Relaxed structures from a DFT study of S on O's site next to a vacancy of Zn in ZnO (P63mc)

They can include metastable forms, forms that only their symmetry keeps from distorting, and reference structures, such as a clean host or a free molecule. Many lattices were held, and may come from another functional. Learned potentials proposed many of the starting structures, and made any amorphous part.

A supercell with the defect (69 O, 1 S and 69 Zn atoms), relaxed in r2SCAN:
139
Lattice="0 11.2078 -5.2115 8.0885 -8.4059 -5.2115 -8.0885 -8.4059 -5.2115" pbc="T T T"
O 0.033 -9.326 -13.661
O -0.056 -3.658 -13.532
Zn -0.007 -7.432 -13.197
Zn -1.659 -4.648 -12.982
Zn -3.251 -1.855 -13.009
Zn -0.026 -1.778 -12.973
Zn 3.259 -1.779 -12.972
Zn 1.618 -4.446 -12.918
O 0.046 -7.462 -11.198
O -1.586 -10.302 -11.063
O 1.619 -10.327 -11.052
O -3.2 -7.497 -11.067
O -4.612 0.768 -11.093
O -1.549 0.953 -11.065
O 1.618 0.953 -11.065
O 4.785 0.951 -11.065
O 0.02 -13.19 -10.994
O -1.615 -4.697 -11.014
O 1.616 -4.653 -10.999
O -3.206 -1.942 -11.041
O 0 -1.839 -11.002
O 3.234 -1.839 -11
Zn 0.02 -9.322 -10.476
Zn -1.568 -6.575 -10.453
Zn -3.213 1.873 -10.466
Zn 6.449 1.872 -10.468
Zn -1.597 -12.17 -10.418
Zn 1.616 -12.184 -10.389
Zn 1.621 -6.543 -10.446
Zn -3.238 -3.774 -10.391
Zn -0.028 -3.708 -10.411
Zn 3.259 -3.709 -10.412
Zn -4.86 -0.983 -10.447
Zn -1.657 -0.902 -10.442
Zn 1.616 -0.895 -10.395
Zn 4.891 -0.904 -10.44
Zn 0.025 1.891 -10.402
Zn 3.211 1.89 -10.401
Zn -0.031 -15.036 -10.295
O -6.471 2.188 -8.773
O -3.247 -9.332 -8.473
O 0 -9.313 -8.496
O 3.235 -9.312 -8.497
O -1.609 -6.548 -8.475
O 1.619 -6.535 -8.479
O 4.844 -6.549 -8.475
O -4.883 -0.922 -8.45
O -1.65 -0.929 -8.455
O 4.886 -0.931 -8.452
O -3.219 1.919 -8.466
O 6.458 1.919 -8.468
O -1.639 -12.111 -8.444
O 1.617 -12.115 -8.416
O -4.849 -6.566 -8.433
O -6.469 -3.777 -8.411
O -3.265 -3.759 -8.411
O 6.502 -3.761 -8.411
O -0.013 -3.739 -8.439
O 3.248 -3.737 -8.44
O 1.615 -0.925 -8.413
O 0.012 1.863 -8.416
O 3.228 1.862 -8.415
O -1.596 4.683 -8.439
O 1.616 4.662 -8.447
O 4.833 4.678 -8.438
O -4.794 4.747 -8.317
Zn -4.844 0.973 -7.993
Zn -4.851 -10.3 -7.755
Zn -1.625 -10.237 -7.826
Zn 1.618 -10.228 -7.834
Zn 4.854 -10.238 -7.825
Zn -3.207 -7.494 -7.808
Zn 0.008 -7.464 -7.819
Zn 3.228 -7.465 -7.815
Zn -4.858 -4.706 -7.756
Zn -1.625 -4.688 -7.821
Zn 1.618 -4.663 -7.84
Zn 4.857 -4.687 -7.824
Zn -6.469 -1.895 -7.819
Zn -3.257 -1.872 -7.829
Zn -0.027 -1.863 -7.85
Zn 3.258 -1.862 -7.849
Zn 6.498 -1.876 -7.829
Zn -1.628 0.936 -7.836
Zn 1.619 0.932 -7.763
Zn 4.871 0.936 -7.836
Zn 0.005 3.741 -7.81
Zn 3.225 3.742 -7.808
Zn -3.188 3.758 -7.768
Zn 1.619 6.537 -7.815
Zn -1.6 6.558 -7.798
O -4.897 0.942 -5.989
O 1.618 -4.663 -5.866
O -3.265 -1.897 -5.852
O -0.028 -1.886 -5.874
O 3.263 -1.886 -5.873
O -1.653 0.907 -5.856
O -0.238 9.175 -5.881
O 0.014 -7.459 -5.847
O 3.22 -7.459 -5.844
O -3.199 -7.449 -5.839
O 6.431 -7.45 -5.837
O -4.875 -4.784 -5.78
O -1.632 -4.671 -5.848
O 4.867 -4.671 -5.85
O 1.617 0.906 -5.757
O -3.238 3.71 -5.801
O -0.001 3.704 -5.829
O 3.237 3.704 -5.828
O -1.645 6.466 -5.83
O 1.618 6.464 -5.838
Zn 1.617 -1.033 -5.277
Zn -4.869 -0.916 -5.266
S -6.47 -8.311 -5.169
Zn -1.594 -6.526 -5.199
Zn 1.616 -6.513 -5.208
Zn 4.828 -6.524 -5.198
Zn -3.257 -3.764 -5.205
Zn -0.007 -3.748 -5.225
Zn 3.244 -3.748 -5.222
Zn -1.64 -0.967 -5.221
Zn 4.876 -0.966 -5.224
Zn -3.284 1.83 -5.243
Zn -0.058 1.847 -5.242
Zn 3.29 1.848 -5.242
Zn -1.614 4.633 -5.179
Zn 1.617 4.623 -5.183
Zn 0.009 7.424 -5.234
Zn -4.823 -6.63 -5.08
O 0.01 -3.755 -3.263
O 3.229 -3.757 -3.261
O 1.619 -1.021 -3.282
O -1.609 -0.925 -3.259
O -3.216 -3.706 -3.232
O -0.004 1.84 -3.224
Zn 1.616 0.853 -3.042
Zn -1.646 0.917 -2.591
Zn -0.002 -1.892 -2.543
Zn 0.008 3.697 -2.549
